Relaxed surfaces of AlP (P63/mmc)

Miller indices refer to the conventional cell with roughly a = 3.6 Å, c = 5.7 Å. A slab's termination, or an adsorbate's site, needn't be the most stable one. Unless it was free, the lattice is the bulk crystal's, which may come from another functional.

A (11-24) slab (20 Al and 20 P atoms), relaxed in r2SCAN:
40
Lattice="6.2323 0 0 0 9.1837 0 0 0 23.9793" pbc="T T F"
P 0.876 1.24 6.871
P 5.356 5.832 6.871
Al 0.067 3.55 7.209
Al 6.165 8.142 7.209
P 2.165 4.327 7.992
P 4.067 8.919 7.992
Al 2.875 1.879 8.104
Al 3.357 6.471 8.104
Al 6.185 0.806 9.182
P 5.05 2.991 9.171
Al 0.047 5.398 9.182
P 1.182 7.582 9.171
Al 3.035 3.869 10.279
Al 3.197 8.461 10.279
P 2.047 1.583 10.355
P 4.185 6.174 10.355
P 5.226 0.212 11.426
Al 6.205 2.533 11.435
P 1.006 4.804 11.426
Al 0.028 7.125 11.435
Al 3.144 1.052 12.545
Al 3.088 5.643 12.545
P 4.123 3.372 12.553
P 2.11 7.964 12.553
P 1.069 2.002 13.624
P 5.163 6.594 13.624
Al 6.151 4.307 13.7
Al 0.081 8.899 13.7
P 4.298 0.594 14.809
Al 3.163 2.778 14.797
P 1.934 5.186 14.809
Al 3.069 7.37 14.797
Al 0.241 1.705 15.875
Al 5.991 6.297 15.875
P 5.281 3.85 15.987
P 0.951 8.441 15.987
Al 3.049 0.035 16.77
Al 3.183 4.627 16.77
P 2.24 2.344 17.109
P 3.992 6.936 17.109
